Relaxed structures: P63/mmc AlTi4N3(0001) on Fm-3m GeTe(100)

12 cells of AlTi4N3(0001) on 5 of GeTe(100), with [11-20] along [001]; the film is strained by −0.2% and −4.0% in the plane and +1.5% along its normal. The learned potential PET-MAD placed the film on the substrate, for up to three pairs of terminations. DFT then relaxed up to 6 Å on each side of the interface, with the rest of the substrate held and the rest of the film rigid, and the same atoms of each slab alone.

The interface (12 Al, 40 Ge, 36 N, 40 Te and 48 Ti atoms), relaxed in r2SCAN+rVV10:
176
Lattice="4.2036 4.2036 0 -12.6107 8.4071 0 0 0 46.08" pbc="T T F"
Te -4.203 4.084 6.637
Te 0.001 4.084 6.637
Te -8.406 8.287 6.637
Te -4.203 8.287 6.637
Te -8.406 12.491 6.637
Ge -2.101 2.268 6.809
Ge 2.103 2.268 6.809
Ge -6.304 6.472 6.809
Ge -2.101 6.472 6.809
Ge -6.304 10.676 6.809
Ge -0.004 0.091 9.471
Ge -4.208 4.295 9.471
Ge -0.004 4.295 9.471
Ge -8.411 8.499 9.471
Ge -4.208 8.499 9.471
Te -2.101 2.001 9.59
Te -6.305 6.205 9.59
Te -2.101 6.205 9.59
Te -10.508 10.408 9.59
Te -6.305 10.408 9.59
Te 0 0 12.613
Ge -2.102 2.102 12.613
Ge 2.102 2.102 12.613
Te -4.204 4.204 12.613
Te 0 4.204 12.613
Ge -6.305 6.305 12.613
Ge -2.102 6.305 12.613
Te -8.407 8.407 12.613
Te -4.204 8.407 12.613
Ge -6.305 10.509 12.613
Ge 0 0 15.585
Te -2.102 2.102 15.585
Te 2.102 2.102 15.585
Ge -4.204 4.204 15.585
Ge 0 4.204 15.585
Te -6.305 6.305 15.585
Te -2.102 6.305 15.585
Ge -8.407 8.407 15.585
Ge -4.204 8.407 15.585
Te -6.305 10.509 15.585
Te 0 0 18.558
Ge -2.102 2.102 18.558
Ge 2.102 2.102 18.558
Te -4.204 4.204 18.558
Te 0 4.204 18.558
Ge -6.305 6.305 18.558
Ge -2.102 6.305 18.558
Te -8.407 8.407 18.558
Te -4.204 8.407 18.558
Ge -6.305 10.509 18.558
Ge 0 0 21.53
Te -2.102 2.102 21.53
Te 2.102 2.102 21.53
Ge -4.204 4.204 21.53
Ge 0 4.204 21.53
Te -6.305 6.305 21.53
Te -2.102 6.305 21.53
Ge -8.407 8.407 21.53
Ge -4.204 8.407 21.53
Te -6.305 10.509 21.53
Te -8.291 8.191 24.348
Te -4.119 8.204 24.348
Te -12.39 8.284 24.333
Te 0.029 4.035 24.432
Te -4.129 4.061 24.421
Ge -10.3 9.878 25.029
Ge -2.042 5.675 25.107
Ge -6.145 9.791 25.147
Ge -1.432 1.85 25.169
Ge -5.724 6.111 25.168
Ge -10.51 9.21 27.626
Ge -0.565 1.648 27.691
Te -3.644 2.615 27.727
Te 1.354 3.669 27.668
Te -8.224 7.117 27.699
Te -2.844 8.175 27.707
Ge -5.918 8.909 27.701
Te -8.013 11.05 27.67
Ge -2.201 5.202 27.772
Ge -4.995 6.112 27.758
Ti -5.655 4.601 29.949
Ti 2.031 5.306 29.866
Ti -3.548 6.669 29.922
Ti -6.386 7.391 29.883
Ti -11.993 8.785 29.883
Ti -4.27 9.491 29.865
Ti -9.886 10.879 29.872
Ti -0.07 3.172 29.952
Ti -2.842 3.893 29.972
Ti -0.77 5.967 29.961
Ti -9.202 8.115 29.971
Ti -7.066 10.184 29.984
N -0.545 1.548 31.104
N -3.339 2.254 31.116
N 1.562 3.659 31.097
N -1.228 4.354 31.122
N -4.03 5.057 31.103
N -6.842 5.752 31.066
N -9.642 6.466 31.082
N -1.925 7.161 31.091
N -4.738 7.856 31.059
N -7.555 8.556 31.087
N -10.372 9.274 31.109
N -8.257 11.364 31.102
Ti 1.092 2.019 32.314
Ti -1.714 2.732 32.316
Ti -4.524 3.438 32.33
Ti 3.189 4.126 32.3
Ti 0.389 4.836 32.315
Ti -2.416 5.542 32.323
Ti -5.218 6.236 32.301
Ti -8.014 6.925 32.3
Ti -10.82 7.638 32.322
Ti -3.113 8.335 32.301
Ti -5.918 9.033 32.3
Ti -8.723 9.728 32.321
N -0.081 3.198 33.585
N -2.882 3.9 33.589
N -5.692 4.606 33.581
N 2.021 5.3 33.584
N -0.781 6.001 33.588
N -3.59 6.708 33.583
N -6.389 7.404 33.579
N -9.188 8.099 33.585
N -11.999 8.803 33.582
N -4.288 9.503 33.577
N -7.087 10.2 33.581
N -9.893 10.908 33.58
Ti -0.555 1.569 34.848
Ti -3.357 2.269 34.848
Ti 1.547 3.67 34.848
Ti -1.256 4.371 34.848
Ti -4.058 5.072 34.848
Ti -6.86 5.772 34.848
Ti -9.663 6.473 34.848
Ti -1.956 7.173 34.848
Ti -4.759 7.874 34.848
Ti -7.561 8.575 34.848
Ti -10.363 9.275 34.848
Ti -8.261 11.377 34.848
N 1.074 2.044 36.063
N -1.728 2.745 36.063
N -4.53 3.445 36.063
N 3.176 4.146 36.063
N 0.374 4.846 36.063
N -2.429 5.547 36.063
N -5.231 6.248 36.063
N -8.033 6.948 36.063
N -10.836 7.649 36.063
N -3.129 8.35 36.063
N -5.932 9.05 36.063
N -8.734 9.751 36.063
Ti -0.101 3.219 37.239
Ti -2.904 3.92 37.239
Ti -5.706 4.621 37.239
Ti 2.001 5.321 37.239
Ti -0.802 6.022 37.239
Ti -3.604 6.722 37.239
Ti -6.406 7.423 37.239
Ti -9.209 8.123 37.239
Ti -12.011 8.824 37.239
Ti -4.305 9.525 37.239
Ti -7.107 10.225 37.239
Ti -9.909 10.926 37.239
Al -0.585 1.601 39.479
Al -3.387 2.302 39.479
Al 1.517 3.703 39.479
Al -1.285 4.404 39.479
Al -4.088 5.104 39.479
Al -6.89 5.805 39.479
Al -9.692 6.506 39.479
Al -1.986 7.206 39.479
Al -4.788 7.907 39.479
Al -7.591 8.607 39.479
Al -10.393 9.308 39.479
Al -8.291 11.41 39.479

The strained slab of P63/mmc AlTi4N3(0001) alone (12 Al, 36 N and 48 Ti atoms), relaxed in r2SCAN+rVV10:
96
Lattice="4.2036 4.2036 0 -12.6107 8.4071 0 0 0 23.04" pbc="T T F"
Ti -0.068 3.221 6.769
Ti -2.87 3.921 6.769
Ti -5.673 4.622 6.769
Ti 2.034 5.323 6.769
Ti -0.769 6.023 6.769
Ti -3.571 6.724 6.769
Ti -6.373 7.425 6.769
Ti -9.176 8.125 6.769
Ti -11.978 8.826 6.769
Ti -4.272 9.526 6.769
Ti -7.074 10.227 6.769
Ti -9.876 10.927 6.769
N -0.541 1.592 7.911
N -3.344 2.292 7.911
N 1.56 3.693 7.911
N -1.242 4.394 7.911
N -4.045 5.095 7.911
N -6.847 5.795 7.911
N -9.649 6.496 7.911
N -1.943 7.196 7.911
N -4.745 7.897 7.911
N -7.547 8.598 7.911
N -10.35 9.298 7.911
N -8.248 11.4 7.911
Ti 1.085 2.066 9.135
Ti -1.717 2.767 9.135
Ti -4.519 3.467 9.135
Ti 3.187 4.168 9.135
Ti 0.385 4.868 9.135
Ti -2.418 5.569 9.135
Ti -5.22 6.269 9.135
Ti -8.023 6.97 9.135
Ti -10.825 7.671 9.135
Ti -3.118 8.371 9.135
Ti -5.921 9.072 9.135
Ti -8.723 9.773 9.135
N -0.087 3.237 10.416
N -2.889 3.938 10.416
N -5.691 4.639 10.416
N 2.015 5.339 10.416
N -0.787 6.04 10.416
N -3.59 6.74 10.416
N -6.392 7.441 10.416
N -9.194 8.142 10.416
N -11.997 8.842 10.416
N -4.29 9.543 10.416
N -7.093 10.243 10.416
N -9.895 10.944 10.416
Ti -0.559 1.607 11.673
Ti -3.362 2.308 11.673
Ti 1.543 3.709 11.673
Ti -1.26 4.41 11.673
Ti -4.062 5.11 11.673
Ti -6.864 5.811 11.673
Ti -9.667 6.511 11.673
Ti -1.96 7.212 11.673
Ti -4.763 7.913 11.673
Ti -7.565 8.613 11.673
Ti -10.367 9.314 11.673
Ti -8.266 11.416 11.673
N 1.07 2.083 12.888
N -1.732 2.783 12.888
N -4.535 3.484 12.888
N 3.172 4.184 12.888
N 0.37 4.885 12.888
N -2.433 5.586 12.888
N -5.235 6.286 12.888
N -8.037 6.987 12.888
N -10.84 7.688 12.888
N -3.133 8.388 12.888
N -5.936 9.089 12.888
N -8.738 9.789 12.888
Ti -0.105 3.258 14.063
Ti -2.908 3.959 14.063
Ti -5.71 4.659 14.063
Ti 1.997 5.36 14.063
Ti -0.806 6.06 14.063
Ti -3.608 6.761 14.063
Ti -6.411 7.461 14.063
Ti -9.213 8.162 14.063
Ti -12.015 8.863 14.063
Ti -4.309 9.563 14.063
Ti -7.111 10.264 14.063
Ti -9.914 10.964 14.063
Al -0.589 1.64 16.304
Al -3.391 2.341 16.304
Al 1.513 3.742 16.304
Al -1.29 4.442 16.304
Al -4.092 5.143 16.304
Al -6.894 5.844 16.304
Al -9.697 6.544 16.304
Al -1.99 7.245 16.304
Al -4.792 7.945 16.304
Al -7.595 8.646 16.304
Al -10.397 9.347 16.304
Al -8.295 11.448 16.304
